Relaxed structures from a DFT study of gaseous GaH2(NH2); name: amidodihydridogallium

They can include metastable forms and fragments. An ion may have rearranged or come apart. Learned potentials proposed many of the starting structures.

The neutral form of GaH2(NH2) (1 Ga, 4 H and 1 N atoms, singlet), relaxed in ωB97X-D3(BJ):
6
pbc="F F F"
Ga 0.712 -0.113 -0.468
H 0.804 -1.423 -1.31
H 1.793 1.007 -0.394
N -0.792 0.126 0.52
H -0.962 0.93 1.101
H -1.555 -0.528 0.551

The cation of GaH2(NH2) (1 Ga, 4 H and 1 N atoms, charge +1, doublet), relaxed in ωB97X-D3(BJ):
6
pbc="F F F"
Ga 0.954 0.022 -0.507
H 0.831 -0.97 -1.667
H 1.811 1.032 0.263
N -0.85 -0.02 0.452
H -1.646 0.591 0.244
H -1.101 -0.656 1.215

The anion of GaH2(NH2) (1 Ga, 4 H and 1 N atoms, charge -1, doublet), relaxed in ωB97X-D3(BJ):
6
pbc="F F F"
Ga 0.855 -0.313 -0.109
H 0.822 -1.379 -1.326
H 1.803 0.971 -0.378
N -0.951 0.293 0.258
H -0.97 0.912 1.061
H -1.559 -0.485 0.493
